Relaxed structures: amorphous Al41Zn39B20 oxide

A learned potential made each cell by melting and quenching, and DFT then relaxed it at 0 K.

A cell of the glass, with its volume free (Al18B8O56Zn17), relaxed in r2SCAN+rVV10:
99
Lattice="10.3323 0 0 0 10.3323 0 0 0 10.3323" pbc="T T T"
Al 8.578 8.897 0.008
O 9.676 1.759 0.123
B 6.486 5.379 0.107
O 5.546 4.208 0.154
O 7.839 4.958 0.302
Al 0.571 2.964 0.515
O 4.046 1.843 0.836
Zn 1.491 8.969 0.778
O 0.087 4.593 0.852
O 9.015 7.394 0.868
Zn 4.426 7.535 1.041
Al 5.765 2.638 1.058
O 6.047 6.339 1.218
O 7.631 9.811 1.165
O 2.394 7.478 1.632
O 2.2 0.009 1.842
Zn 8.701 1.025 1.798
O 7.626 2.617 1.842
Zn 8.866 5.655 1.898
O 4.922 9.121 1.944
O 1.42 2.752 2.049
Al 2.779 1.594 2.054
B 1.817 6.428 2.264
O 2.481 5.207 2.429
Al 6.496 9.53 2.502
B 6.192 5.997 2.575
O 5.386 3.182 2.747
Al 0.835 4.378 2.745
O 0.503 6.324 2.743
Zn 9.356 8.249 2.714
O 7.29 5.287 3.034
O 9.784 10.182 2.962
Zn 3.393 9.404 3.097
Al 7.632 3.519 3.349
Zn 4.097 4.588 3.269
O 5.123 6.243 3.37
O 7.348 8.257 3.378
O 9.438 3.941 3.539
O 6.392 0.588 3.586
O 3.428 1.551 3.664
B 0.434 10.264 3.93
Al 5.129 1.997 4.117
O 1.289 9.216 4.091
O 1.181 4.099 4.525
O 3.746 8.442 4.729
O 0.524 0.985 4.836
Zn 2.183 2.515 4.787
O 7.137 2.649 4.83
O 9.476 7.723 4.754
B 10.083 4.093 4.898
O 4.396 3.517 5.037
Al 7.812 8.171 5.049
B 10.305 6.759 5.214
Zn 5.033 7.143 5.162
Al 6.933 0.85 5.367
Al 2.187 8.535 5.443
O 9.755 5.517 5.473
O 5.193 1.014 5.643
O 1.265 7.023 5.572
O 8.059 9.783 5.745
O 9.664 3.336 6.001
B 4.74 4.412 6.027
O 4.07 5.602 5.977
O 6.737 7.27 6.066
Al 1.057 0.784 6.504
O 2.239 2.064 6.702
Zn 7.611 3.145 6.74
Zn 2.306 5.816 6.696
O 2.082 9.704 6.763
Zn 4.263 1.738 7.025
O 5.628 4.126 7.056
O 7.318 1.246 7.212
Al 9.705 4.778 7.227
Al 8.494 10.289 7.41
O 3.127 7.593 7.493
O 10.132 0.576 7.747
O 1.044 4.896 7.775
Zn 7.292 6.634 7.768
O 9.18 6.399 7.971
Zn 2.108 3.449 8.111
O 8.595 3.83 8.254
Al 3.124 9.27 8.261
O 4.396 0.236 8.479
O 3.956 2.902 8.615
B 3.562 6.96 8.666
O 7.838 9.309 8.742
Al 4.967 4.483 8.781
O 3.583 5.617 8.792
Zn 6.306 0.365 8.897
O 6.177 5.916 9.114
Al 0.467 0.659 9.45
O 2.16 10.27 9.389
Al 3.385 1.412 9.579
O 1.628 2.244 9.631
O 3.795 7.964 9.584
Zn 9.417 5.84 9.77
Zn 8.059 3.014 9.907
O 6.527 1.834 10.002
O 10.218 9.492 10.193

A cell of the glass, with its volume free (Al17B9O56Zn17), relaxed in r2SCAN+rVV10:
99
Lattice="10.4109 0 0 0 10.4109 0 0 0 10.4109" pbc="T T T"
Al 4.138 1.486 0.001
Al 6.256 6.959 0.149
O 4.899 5.751 0.294
O 5.373 8.501 0.285
O 9.949 6.857 0.408
O 3.897 3.138 0.522
O 9.121 3.813 0.777
Zn 3.727 7.28 0.889
Zn 7.871 0.806 1.032
O 6.707 3.665 0.951
O 1.702 4.827 0.984
Al 1.128 6.42 0.956
O 1.774 1.367 1.124
Al 5.064 4.251 1.249
O 9.786 9.869 1.172
O 4.109 0.334 1.291
B 7.945 4.064 1.344
O 7.245 6.649 1.511
Al 5.16 9.477 1.989
O 6.791 10.051 2.065
Zn 0.251 1.124 2.374
Al 2.98 0.788 2.637
O 8.09 4.739 2.608
O 1.312 7.16 2.564
O 4.361 7.914 2.568
Zn 0.221 8.717 2.557
O 8.772 1.483 2.72
B 7.5 6.024 2.665
O 4.832 4.583 2.927
O 1.631 10.114 3.148
O 2.966 2.437 3.399
O 0.586 2.881 3.379
Zn 9.128 3.243 3.507
Zn 7.972 10.25 3.542
B 1.852 3.294 3.564
Zn 5.099 6.48 3.569
O 4.283 10.213 3.657
Zn 2.851 8.694 3.814
O 7.074 6.473 3.868
O 9.274 8.905 3.916
O 2.268 4.513 4.06
Al 4.012 3.95 4.406
Zn 1.366 6.22 4.375
O 5.297 2.524 5.083
O 8.02 3.397 5.142
O 2.872 7.297 5.081
B 9.373 8.286 5.122
O 7.111 0.346 5.209
Zn 6.871 5.115 5.246
O 4.846 5.355 5.339
O 10.2 7.205 5.299
Zn 5.236 9.841 5.305
Al 6.929 2.088 5.571
O 5.491 8.039 5.877
B 4.257 2.136 5.965
O 3.346 3.12 6.012
Al 4.214 6.859 6.113
O 8.732 8.743 6.257
O 0.592 5.075 6.408
O 0.464 2.49 6.549
Zn 9.451 3.836 6.513
O 4.243 0.919 6.59
O 7.812 5.813 6.698
B 0.379 1.194 6.827
O 1.489 0.359 6.945
Al 7.913 10.382 6.858
Al 0.064 6.607 6.985
O 9.599 0.541 7.078
Zn 1.874 3.81 7.095
Zn 7.066 7.645 7.132
O 7.202 1.684 7.234
O 1.269 7.771 7.567
Zn 0.155 9.321 7.667
Al 3.012 0.371 7.78
O 3.886 6.587 7.813
O 6.955 9.424 7.94
Al 7.655 5.183 8.333
O 8.89 3.898 8.406
O 3.584 9.254 8.365
O 6.257 3.982 8.529
O 9.512 6.583 8.475
Al 2.727 7.707 8.539
O 2.783 4.181 8.711
Zn 4.556 4.945 8.702
Al 6.801 2.28 8.829
O 6.929 6.627 9.031
Zn 5.478 9.6 9.06
O 2.749 1.259 9.32
O 5.529 1.21 9.445
O 9.664 8.754 9.423
B 9.68 7.334 9.601
O 0.683 0.11 9.676
Al 9.473 2.942 9.737
O 8.223 1.678 9.798
O 0.791 2.556 9.764
B 1.452 1.254 10.139
O 2.217 7.355 10.208
Al 2.225 3.676 10.275
B 10.186 9.721 10.307

A cell of the glass, with its volume free (Al17B9O55Zn16), relaxed in r2SCAN+rVV10:
97
Lattice="10.4608 0 0 0 10.4608 0 0 0 10.4608" pbc="T T T"
O 0.175 8.143 0.004
O 2.083 4.415 0.121
Zn 5.104 7.507 0.345
O 2.302 9.033 0.509
Al 6.131 4.633 0.608
O 7.723 3.832 0.704
O 6.582 6.29 0.764
O 8.401 8.118 1.204
Al 4.532 0.405 1.345
O 8.44 0.804 1.274
O 3.72 6.576 1.325
B 1.872 10.113 1.286
O 5.119 9.207 1.358
O 10.431 3.251 1.516
Al 2.546 5.334 1.534
O 0.59 10.202 1.698
O 2.809 0.494 1.774
O 5.289 4.051 1.964
Al 7.716 6.726 2.004
Zn 10.094 8.591 2.024
Al 8.837 3.802 2.103
Zn 10.109 1.401 2.182
O 1.255 6.331 2.176
Zn 2.755 7.787 2.367
O 8.936 5.521 2.498
Zn 7.245 1.234 2.762
O 5.214 1.278 2.76
O 3.073 4.171 2.779
B 4.432 3.856 2.946
Zn 6.064 8.958 2.946
Al 10.424 6.09 3.34
O 8.499 2.633 3.384
O 6.863 7.266 3.393
O 10.021 7.749 3.744
Zn 2.186 0.209 3.821
O 0.836 1.631 3.771
O 7.467 10.043 3.846
Zn 1.818 3.252 3.938
O 2.532 8.738 3.94
B 4.792 1.791 4.15
O 4.795 3.305 4.169
O 0.507 4.853 4.416
O 3.504 1.357 4.629
Zn 8.913 8.955 4.651
O 5.068 9.117 4.822
Zn 9.634 2.03 4.877
O 4.624 6.517 4.923
O 5.861 1.297 5.035
Al 6.447 6.862 5.038
Al 3.725 8.058 5.087
Al 6.494 9.939 5.369
O 9.724 0.139 5.47
O 7.305 5.469 5.539
Zn 4.005 4.801 5.731
O 2.364 3.714 5.924
O 7.312 8.337 5.91
Al 0.684 4.416 6.098
B 6.418 1.596 6.29
O 10.062 3.085 6.436
B 0.173 10.203 6.422
Zn 2.884 1.747 6.459
O 2.974 7.861 6.655
O 6.98 0.453 6.791
O 6.341 2.821 6.818
Al 6.79 4.514 6.837
O 1.195 0.557 6.906
O 10.356 8.944 6.938
O 0.241 5.758 7.164
Zn 1.102 7.491 7.177
O 5.192 5.134 7.274
Zn 8.347 8.825 7.476
Zn 0.254 1.986 7.849
O 4.1 1.386 7.924
O 7.963 4.545 8.131
Al 9.348 5.648 8.311
Al 3.615 7.998 8.289
O 3.208 4.861 8.458
B 4.614 5.324 8.593
O 8.702 7.215 8.663
O 4.21 9.55 8.714
Zn 5.476 2.545 8.813
B 4.26 0.419 8.918
O 1.597 3.084 8.871
O 4.674 6.77 8.968
O 1.999 7.748 9.015
B 2.41 4.144 9.235
O 8.514 9.782 9.233
O 7.26 2.05 9.328
Al 8.359 3.459 9.498
O 9.742 2.096 9.578
O 5.289 4.391 9.553
O 9.828 4.658 9.68
Al 8.372 0.882 10.001
Al 8.943 8.272 10.016
O 4.618 0.989 10.15
B 1.456 8.283 10.118
Al 0.468 3.449 10.309

A cell of the glass, with its volume free (Al18B8O56Zn17), relaxed in r2SCAN+rVV10:
99
Lattice="10.2934 0 0 0 10.2934 0 0 0 10.2934" pbc="T T T"
O 5.878 3.671 0.114
O 3.245 4.467 0.1
Zn 0.961 2.235 0.175
Al 4.179 2.952 0.269
Al 8.115 1.298 0.552
Zn 4.12 6.083 0.865
O 6.555 8.465 1.058
Zn 7.182 4.519 1.251
O 6.003 6.14 1.417
Zn 2.802 8.567 1.423
B 6.844 7.189 1.464
O 1.1 9.666 1.538
O 6.653 1.077 1.574
O 8.197 6.893 1.838
Zn 3.185 1.14 1.933
O 1.43 2.054 2.033
O 4.355 2.676 1.968
Al 5.92 9.833 1.977
O 4.158 9.82 2.053
O 9.027 1.071 2.163
O 2.702 6.747 2.184
Al 0.418 0.697 2.549
Zn 1.155 5.824 2.679
O 7.13 3.341 2.776
B 8.66 7.066 3.147
Al 7.466 1.367 3.257
Al 5.301 3.212 3.319
O 0.264 4.318 3.26
O 10.025 7.265 3.334
O 6.839 9.853 3.538
Zn 8.807 3.856 3.817
Zn 1.606 3.041 3.95
O 5.152 4.875 3.98
Zn 3.428 7.193 3.989
O 5.276 7.482 4.128
O 1.024 0.798 4.242
O 7.806 6.982 4.167
O 5.86 1.831 4.315
O 3.55 3.178 4.39
O 8.535 1.958 4.611
Al 6.386 6.041 4.737
O 1.989 8.302 4.713
Al 5.882 8.988 4.736
B 3.966 4.502 4.844
O 2.855 5.487 4.816
Zn 2.568 10.084 4.787
O 4.473 10.203 4.788
Al 0.355 7.755 4.941
B 5.106 1.089 5.206
O 7.699 4.709 5.262
Zn 9.746 0.744 5.488
O 9.65 9.012 5.699
O 1.193 3.58 5.991
O 0.358 6.352 6.011
Al 1.698 5.24 6.141
Zn 7.658 3.048 6.191
O 4.494 4.446 6.195
O 6.473 8.952 6.349
O 5.026 1.382 6.503
O 6.082 6.543 6.466
Zn 8.837 5.683 6.592
B 8.897 8.738 6.845
Zn 3.793 2.832 6.888
O 8.256 7.498 7.004
B 6.733 7.732 7.055
O 9.957 1.57 7.208
O 7.343 1.672 7.345
Al 4.541 5.886 7.28
Al 1.003 2.581 7.403
O 2.442 1.541 7.453
O 3.828 7.527 7.574
O 2.616 5.29 7.668
O 8.83 9.618 7.838
O 8.706 4.264 7.889
Al 5.89 1.089 8.131
Al 8.701 1.077 8.342
O 6.391 7.87 8.494
O 4.947 2.702 8.645
O 5.418 5.134 8.597
O 4.596 10.169 8.666
Al 2.935 0.512 8.802
Zn 2.244 7.574 8.77
Al 4.761 8.397 8.804
O 0.999 3.425 8.977
B 5.553 3.933 9.106
O 1.766 9.494 9.095
B 8.601 3.973 9.209
Al 1.977 4.855 9.256
O 7.219 0.477 9.446
Zn 7.72 8.84 9.488
O 8.429 2.673 9.655
O 1.142 6.305 9.732
O 9.829 0.788 9.946
O 9.442 8.338 10.144
O 3.001 1.601 10.192
O 8.589 4.927 10.23
Zn 9.589 6.502 10.239
O 3.821 7.798 10.18
Al 0.367 9.544 10.198

A cell of the glass, with its volume free (Al17B9O55Zn16), relaxed in r2SCAN+rVV10:
97
Lattice="10.3016 0 0 0 10.3016 0 0 0 10.3016" pbc="T T T"
O 1.763 2.573 0.184
O 1.78 7.813 0.264
O 3.454 5.82 0.424
O 9.617 0.016 0.522
O 3.459 9.535 0.513
Zn 8.292 6.108 0.6
O 5.021 3.966 0.736
B 6.266 8.711 0.669
O 5.364 7.592 0.886
Al 3.52 7.667 0.879
B 4.401 0.091 1.001
O 4.146 1.435 1.093
Zn 0.889 4.161 1.187
B 4.289 5.015 1.171
Al 9.124 8.793 1.153
O 9.423 3.152 1.336
O 5.643 9.926 1.358
O 7.45 8.617 1.642
Al 2.562 1.988 1.686
O 9.962 5.531 1.744
Zn 1.582 9.263 1.739
Zn 9.851 1.333 1.926
O 7.385 5.513 2.223
Zn 6.058 3.555 2.353
O 1.53 0.78 2.478
O 2.272 3.553 2.47
O 4.368 5.381 2.545
O 2.943 7.966 2.604
O 10.094 8.583 2.641
Al 8.731 4.379 2.675
Zn 5.942 6.687 2.652
Al 6.659 9.511 3.016
Zn 0.18 6.536 3.216
O 7.607 3.184 3.304
O 6.484 0.834 3.554
O 4.653 2.951 3.602
Al 3.468 4.205 3.591
O 9.177 0.915 3.682
O 5.752 8.2 3.79
B 2.736 7.546 3.899
Al 9.549 9.555 4.069
O 9.678 4.66 4.174
O 3.755 0.363 4.301
O 1.566 6.932 4.314
Al 5.077 1.494 4.421
Al 7.794 1.874 4.449
O 7.953 9.015 4.376
Zn 1.856 0.449 4.72
O 3.6 7.632 4.955
O 2.976 4.639 5.158
B 9.739 3.942 5.337
Al 6.749 8.103 5.265
O 0.392 9.479 5.365
O 9.033 2.771 5.58
Zn 4.204 9.305 5.624
O 6.337 1.886 5.7
O 7.197 6.487 5.693
Zn 2.604 6.314 5.993
O 1.474 1.602 6.323
Zn 2.29 3.425 6.389
O 0.28 4.403 6.363
B 8.196 6.502 6.602
O 5.949 8.973 6.558
O 3.783 1.988 6.659
O 9.062 7.524 6.764
O 2.949 10.012 6.915
Al 10.022 8.986 6.959
B 2.704 1.088 7.105
Zn 9.904 1.717 7.092
Al 5.457 2.039 7.208
O 8.267 5.37 7.471
O 9.097 0.047 7.62
O 3.358 6.23 7.746
Al 9.868 4.637 7.96
O 0.889 8.445 8.144
O 5.881 3.415 8.177
B 4.493 6.882 8.209
O 5.702 6.302 8.342
Al 5.678 9.328 8.267
O 5.454 0.758 8.428
O 2.237 3.531 8.38
Al 6.727 4.91 8.402
O 2.336 1.191 8.595
O 9.585 3.031 8.632
O 4.303 8.211 8.613
Zn 2.551 9.313 8.725
O 0.545 5.649 9.019
Zn 2.509 5.229 9.145
B 2.093 2.418 9.15
Zn 8.22 0.199 9.356
Al 0.507 7.357 9.452
O 6.753 9.012 9.645
O 7.724 4.615 9.844
Zn 5.582 2.265 9.92
Al 8.546 3.063 10.07
O 7.423 1.771 10.205
O 9.254 7.596 10.211

A cell of the glass, with its volume free (Al18B8O56Zn17), relaxed in r2SCAN+rVV10:
99
Lattice="10.4683 0 0 0 10.4683 0 0 0 10.4683" pbc="T T T"
O 0.151 0.948 0.01
B 5.076 8.077 0.236
Zn 1.834 2.136 0.305
O 1.866 6.834 0.337
O 6.374 7.943 0.332
O 9.404 8.258 0.324
Zn 9.017 10.109 0.256
Zn 9.43 2.517 0.379
O 7.873 1.438 0.787
Zn 2.778 5.233 1.02
O 4.323 8.946 1.103
O 4.565 4.345 1.203
Al 4.481 0.241 1.317
O 2.866 0.872 1.377
O 1.614 3.684 1.377
Zn 2.453 8.084 1.733
O 9.406 3.606 2.107
Zn 9.984 8.146 2.143
O 7.034 3.529 2.37
Zn 7.224 1.437 2.595
O 1.319 9.304 2.605
O 5.382 0.864 2.682
Al 0.57 3.303 2.691
B 8.248 4.08 2.714
Al 5.404 4.159 2.712
O 2.891 6.454 2.747
Al 1.944 0.444 2.785
O 8.992 9.906 2.816
O 0.541 1.547 2.866
O 7.979 7.754 3.109
O 5.726 5.644 3.518
O 8.361 5.07 3.647
B 8.159 9.028 3.662
Al 9.775 0.692 3.772
O 4.551 3.15 3.886
Zn 4.293 6.864 3.927
O 0.034 7.175 3.95
Zn 1.558 6.038 4.042
O 2.93 0.996 4.141
O 8.442 1.77 4.115
Al 7.166 6.503 4.066
O 6.999 9.791 4.106
Al 4.699 1.376 4.238
O 0.938 4.024 4.235
B 5.907 9.156 4.566
O 5.84 7.822 4.681
B 10.024 7.836 5.019
O 9.019 8.8 4.976
O 4.809 9.965 4.969
O 0.123 0.368 5.285
Zn 3.864 3.925 5.447
O 2.944 5.578 5.439
Zn 8.785 4.705 5.548
O 3.302 8.196 5.49
O 5.983 1.795 5.611
B 0.935 4.034 5.63
Al 7.764 1.748 5.723
B 3.657 9.493 5.685
Zn 1.815 1.17 5.757
O 7.588 6.189 5.798
O 0.262 5.117 6.168
O 0.028 7.828 6.323
O 1.549 3.067 6.369
Al 9.699 9.817 6.447
O 8.083 0.227 6.602
O 8.28 3.194 6.567
Al 3.379 6.824 6.579
O 3.026 10.308 6.564
O 3.932 2.797 7.026
O 4.947 6.462 7.149
Al 6.699 6.667 7.214
Al 5.408 1.913 7.287
Al 0.487 6.463 7.348
O 5.446 0.192 7.795
O 7.318 8.172 7.806
Al 7.058 9.863 7.796
O 2.151 6.913 7.857
O 10.424 10.086 7.958
Al 2.453 3.246 8.104
Zn 7.758 3.961 8.306
Zn 3.655 10.451 8.473
O 9.939 5.926 8.637
O 6.396 2.542 8.673
O 6.904 5.653 8.689
O 1.053 4.122 8.772
O 2.254 1.567 8.855
B 10.29 4.626 9.012
Zn 4.938 5.609 9.029
Al 1.02 0.18 9.126
O 3.613 4.191 9.172
O 7.641 10.365 9.325
O 2.3 9.408 9.383
O 9.266 3.849 9.533
Al 2.523 7.659 9.454
O 4.286 7.402 9.735
Zn 7.939 7.473 9.78
Al 6.775 1.262 9.889
Zn 4.633 3.04 10.31
O 5.097 1.14 10.413
